Relaxed surfaces of CuHg2AlTe4 (Pmn21)

Miller indices refer to the conventional cell with roughly a = 8.9 Å, b = 7.8 Å, c = 7.4 Å. A slab's termination, or an adsorbate's site, needn't be the most stable one. Unless it was free, the lattice is the bulk crystal's, which may come from another functional.

A (110) slab (4 Al, 4 Cu, 8 Hg and 16 Te atoms), relaxed in r2SCAN+rVV10:
32
Lattice="7.2912 0 0 0 11.6471 0 0 0 24.7405" pbc="T T F"
Te 2.541 11.078 7.104
Te 6.584 8.147 7.51
Cu 0.249 10.444 7.908
Hg 4.028 8.956 7.951
Te 2.876 3.322 8.341
Te 6.183 0.805 8.687
Al 3.528 0.88 9.034
Hg 0.254 3.194 9.158
Al 7.257 7.517 9.937
Te 2.587 7.527 9.974
Hg 3.581 4.925 10.523
Te 6.415 5.123 10.749
Hg 0.01 0.008 11.205
Te 2.825 11.609 11.41
Cu 3.568 9.148 11.681
Te 6.147 9.124 11.702
Te 2.502 4.277 13.038
Cu 7.214 4.253 13.059
Te 6.471 1.792 13.331
Hg 3.656 1.746 13.535
Te 2.77 8.278 13.992
Hg 7.226 8.476 14.217
Al 3.611 5.885 14.803
Te 6.233 5.874 14.766
Hg 3.899 10.207 15.582
Al 7.173 0.874 15.706
Te 2.537 0.949 16.053
Te 6.521 10.079 16.4
Cu 3.895 2.957 16.832
Hg 0.382 4.445 16.789
Te 2.939 5.254 17.231
Te 6.187 2.323 17.636

A (110) slab (4 Al, 4 Cu, 8 Hg and 16 Te atoms), relaxed in r2SCAN+rVV10:
32
Lattice="7.2912 0 0 0 11.6471 0 0 0 24.8562" pbc="T T F"
Te 2.546 2.655 6.968
Te 6.495 11.465 7.587
Al 0.259 2.108 7.943
Hg 3.906 0.586 8.175
Te 2.989 6.449 8.248
Te 6.104 4.022 8.914
Cu 3.456 4.03 8.976
Hg 0.435 6.336 9.098
Cu 7.289 10.912 9.981
Te 2.571 10.82 10.178
Hg 3.612 8.026 10.387
Te 6.471 8.434 10.497
Te 2.773 3.22 11.339
Hg 7.207 3.31 11.518
Te 6.227 0.684 11.853
Al 3.577 0.769 11.995
Al 7.222 7.58 12.862
Te 2.581 7.666 13.004
Hg 3.562 5.04 13.338
Te 6.419 5.13 13.517
Te 2.826 11.562 14.36
Hg 7.257 0.324 14.47
Te 6.216 9.177 14.679
Cu 3.644 9.085 14.876
Hg 4.081 2.013 15.758
Te 2.458 4.327 15.942
Cu 7.101 4.319 15.88
Te 6.635 1.901 16.608
Hg 0.261 7.763 16.681
Al 3.904 6.241 16.913
Te 2.849 8.532 17.269
Te 6.192 5.695 17.889

A (010) slab (4 Al, 4 Cu, 8 Hg and 16 Te atoms), relaxed in r2SCAN+rVV10:
32
Lattice="7.2912 0 0 0 8.7645 0 0 0 26.9554" pbc="T T F"
Te 6.622 2.168 6.951
Te 6.622 6.597 6.951
Hg 4.075 2.129 7.814
Hg 4.075 6.636 7.814
Cu 7.132 0 8.304
Al 7.182 4.382 8.274
Te 2.544 4.382 8.474
Te 2.459 0 8.613
Te 6.204 0 10.715
Te 6.164 4.382 10.712
Cu 3.586 4.382 10.819
Al 3.579 0 11.016
Hg 0.008 2.201 12.096
Te 2.829 2.264 12.134
Te 2.829 6.5 12.134
Hg 0.008 6.563 12.096
Te 6.474 2.118 14.821
Te 6.474 6.646 14.821
Hg 3.653 2.181 14.859
Hg 3.653 6.584 14.859
Al 7.224 4.382 15.939
Cu 7.232 0 16.136
Te 2.518 0 16.243
Te 2.558 4.382 16.24
Te 6.104 4.382 18.343
Te 6.189 0 18.481
Al 3.536 0 18.681
Cu 3.486 4.382 18.651
Hg 0.43 2.254 19.141
Hg 0.43 6.511 19.141
Te 2.976 2.214 20.005
Te 2.976 6.55 20.005

A (230) slab (10 Al, 10 Cu, 20 Hg and 40 Te atoms), relaxed in r2SCAN+rVV10 with the first 32 atoms held:
80
Lattice="7.2912 0 0 0 30.4418 0 0 0 25.3182" pbc="T T F"
Te 6.273 0.57 11.428
Te 2.88 3.173 11.437
Te 6.215 15.779 11.407
Hg 0.062 3.178 11.505
Cu 3.645 15.831 11.496
Te 2.88 18.303 11.49
Hg 0.062 18.36 11.528
Al 0.001 26.008 11.547
Al 3.646 0.649 11.563
Hg 3.708 8.297 11.582
Te 6.526 8.354 11.62
Cu -0.001 10.826 11.613
Hg 3.708 23.479 11.605
Te 2.57 10.878 11.703
Te 6.526 23.484 11.673
Te 2.627 26.087 11.682
Te 6.273 12.006 13.636
Te 2.88 14.609 13.645
Te 6.215 27.215 13.615
Hg 0.062 14.614 13.714
Cu 3.645 27.267 13.705
Te 2.88 29.739 13.698
Hg 0.062 29.796 13.736
Hg 3.708 4.473 13.813
Al 0.001 7.002 13.755
Al 3.646 12.085 13.771
Hg 3.708 19.732 13.79
Te 6.526 19.79 13.829
Cu -0.001 22.261 13.822
Te 6.526 4.478 13.882
Te 2.627 7.081 13.891
Te 2.57 22.314 13.911
Te 2.621 3.494 7.091
Te 6.697 15.599 7.125
Te 6.597 0.488 7.171
Te 2.623 18.639 7.19
Hg 4.182 16.445 7.62
Hg 4.024 1.238 7.775
Al 0.32 2.725 7.877
Cu 0.364 17.791 7.879
Te 3.129 7.023 9.147
Te 6.282 19.551 9.1
Te 6.181 4.443 9.169
Te 3.016 22.236 9.154
Cu 3.542 4.5 9.312
Te 6.667 11.871 9.329
Te 6.7 27.18 9.258
Al 7.283 14.416 9.392
Te 2.628 14.718 9.399
Al 3.62 19.693 9.357
Cu 7.23 29.722 9.413
Te 2.561 29.923 9.463
Hg 0.566 6.635 9.806
Hg 0.392 21.82 9.785
Hg 4.094 12.447 9.925
Hg 4.125 27.649 9.9
Hg 0.479 10.444 15.419
Hg 0.448 25.646 15.393
Hg 4.211 1.015 15.513
Hg 4.037 16.273 15.533
Te 6.206 8.17 15.855
Cu 3.585 8.37 15.905
Te 6.274 23.375 15.92
Al 3.637 23.676 15.926
Cu 7.187 3.15 16.006
Al 7.266 18.399 15.961
Te 3.022 26.222 15.989
Te 2.536 3.207 16.15
Te 3.054 10.913 16.06
Te 6.774 0.628 16.171
Te 6.662 15.857 16.164
Te 2.636 18.542 16.218
Al 3.966 4.926 17.442
Cu 4.01 20.302 17.439
Hg 0.379 6.413 17.544
Hg 0.536 21.647 17.698
Te 2.951 7.163 18.147
Te 6.268 19.454 18.128
Te 6.267 4.157 18.227
Te 3.051 22.493 18.194

A (100) slab (4 Al, 4 Cu, 8 Hg and 16 Te atoms), relaxed in r2SCAN+rVV10 with the first 16 atoms held:
32
Lattice="7.2912 0 0 0 7.6706 0 0 0 29.6505" pbc="T T F"
Hg 3.708 5.158 11.542
Te 6.526 5.22 11.512
Hg 0.062 2.512 11.587
Te 2.88 2.451 11.618
Te 6.215 1.107 13.756
Cu 3.645 1.211 13.756
Al 0.001 6.383 13.756
Te 2.627 6.539 13.756
Hg 0.062 2.512 15.925
Te 2.88 2.451 15.894
Hg 3.708 5.158 15.97
Te 6.526 5.22 16
Te 6.273 1.131 18.138
Al 3.646 1.288 18.138
Cu -0.001 6.46 18.138
Te 2.57 6.563 18.138
Te 6.637 5.487 6.997
Te 2.89 2.414 7.166
Hg 4.098 4.873 7.702
Hg 0.229 3.061 7.783
Te 6.304 1.103 9.348
Cu 7.273 6.37 9.31
Te 2.571 6.562 9.347
Al 3.666 1.291 9.385
Te 6.497 5.091 20.185
Te 2.902 2.518 20.334
Hg 0.103 2.302 20.494
Hg 3.698 5.408 20.471
Cu 3.846 0.719 21.846
Al 0.231 6.759 21.866
Te 6.188 1.075 22.724
Te 2.58 6.422 22.816

A (100) slab (4 Al, 4 Cu, 8 Hg and 16 Te atoms), relaxed in r2SCAN+rVV10:
32
Lattice="7.2912 0 0 0 7.6706 0 0 0 31.8943" pbc="T T F"
Te 3.041 2.886 7.262
Hg 0.59 2.364 8.027
Te 2.59 6.612 8.965
Al 3.471 1.377 9.329
Te 6.125 1.041 9.515
Cu 0.33 6.716 10.019
Hg 3.441 5.266 11.211
Te 6.379 5.188 11.583
Te 2.87 2.502 11.652
Hg 0.069 2.524 11.75
Te 2.579 6.529 13.642
Te 6.161 1.098 13.848
Cu 3.591 1.196 13.763
Al 7.247 6.373 13.772
Te 2.832 2.454 15.882
Hg 3.667 5.169 15.851
Hg 0.021 2.502 16.044
Te 6.478 5.217 16.012
Te 2.516 6.573 18.046
Al 3.601 1.297 18.122
Cu 7.237 6.474 18.131
Te 6.225 1.142 18.252
Hg 3.714 5.146 20.144
Te 6.515 5.169 20.242
Te 2.733 2.482 20.311
Hg 7.087 2.404 20.683
Cu 3.975 0.955 21.876
Te 2.48 6.63 22.38
Al 7.117 6.294 22.565
Te 6.236 1.058 22.929
Hg 4.235 5.307 23.867
Te 6.687 4.785 24.632

A (010) slab (6 Al, 6 Cu, 12 Hg and 24 Te atoms), relaxed in r2SCAN+rVV10 with the first 16 atoms held:
48
Lattice="7.2912 0 0 0 8.7645 0 0 0 34.626" pbc="T T F"
Hg 3.708 2.169 14.801
Hg 3.708 6.596 14.801
Te 6.526 2.138 14.862
Te 6.526 6.626 14.862
Al 0.001 4.382 16.025
Cu -0.001 0 16.102
Te 2.57 0 16.206
Te 2.627 4.382 16.182
Te 6.273 0 18.444
Te 6.215 4.382 18.42
Cu 3.645 4.382 18.524
Al 3.646 0 18.601
Hg 0.062 2.214 19.825
Te 2.88 2.244 19.764
Te 2.88 6.521 19.764
Hg 0.062 6.551 19.825
Te 6.684 2.166 6.963
Te 6.684 6.599 6.963
Hg 4.131 2.128 7.805
Hg 4.131 6.637 7.805
Cu 7.187 0 8.323
Al 7.242 4.382 8.283
Te 2.603 4.382 8.46
Te 2.515 0 8.599
Te 6.26 0 10.736
Te 6.22 4.382 10.72
Cu 3.644 4.382 10.806
Al 3.633 0 11
Hg 0.034 2.206 12.141
Te 2.866 2.263 12.104
Te 2.866 6.501 12.104
Hg 0.034 6.559 12.141
Te 6.512 2.119 22.522
Hg 3.679 2.176 22.485
Hg 3.679 6.588 22.485
Te 6.512 6.645 22.522
Al 7.278 4.382 23.626
Cu 7.289 0 23.82
Te 2.574 0 23.906
Te 2.614 4.382 23.89
Te 6.161 4.382 26.027
Te 6.249 0 26.166
Al 3.596 0 26.343
Cu 3.542 4.382 26.303
Hg 0.485 2.254 26.821
Hg 0.485 6.51 26.821
Te 3.039 2.216 27.663
Te 3.039 6.548 27.663

A (110) slab (6 Al, 6 Cu, 12 Hg and 24 Te atoms), relaxed in r2SCAN+rVV10 with the first 22 atoms held:
48
Lattice="7.2912 0 0 0 11.6471 0 0 0 30.5126" pbc="T T F"
Hg 0.062 11.636 11.39
Cu 3.645 9.147 11.838
Te 6.215 9.079 11.76
Cu -0.001 4.254 12.902
Te 2.57 4.323 12.98
Hg 3.708 1.765 13.351
Te 6.526 1.829 13.378
Hg 0.062 8.372 14.246
Te 2.88 8.354 14.18
Te 6.273 5.797 14.665
Al 3.646 5.9 14.782
Al 0.001 0.906 15.73
Te 2.627 1.009 15.848
Hg 3.708 10.081 16.267
Te 6.526 10.099 16.333
Te 2.88 4.977 17.135
Hg 0.062 5.041 17.162
Te 6.215 2.483 17.533
Cu 3.645 2.552 17.61
Cu -0.001 9.306 18.674
Te 2.57 9.374 18.752
Hg 3.708 6.817 19.123
Te 2.629 11.066 7.054
Te 6.648 8.173 7.498
Cu 0.331 10.463 7.863
Hg 4.073 8.934 7.988
Te 2.935 3.303 8.308
Te 6.262 0.742 8.804
Al 3.595 0.856 8.997
Hg 0.308 3.152 9.108
Al 0.033 7.55 9.924
Te 2.654 7.588 10.065
Hg 3.627 4.961 10.443
Te 6.467 5.132 10.643
Te 2.884 11.573 11.368
Te 6.529 6.88 19.145
Te 2.821 1.674 19.87
Hg 7.273 1.845 20.069
Te 6.3 10.865 20.447
Al 3.678 10.903 20.589
Hg 3.953 3.654 21.405
Al 7.24 5.95 21.515
Te 2.616 6.064 21.709
Te 6.58 3.503 22.204
Hg 0.428 9.519 22.524
Cu 3.976 7.99 22.65
Te 3.002 10.28 23.015
Te 6.274 7.387 23.459
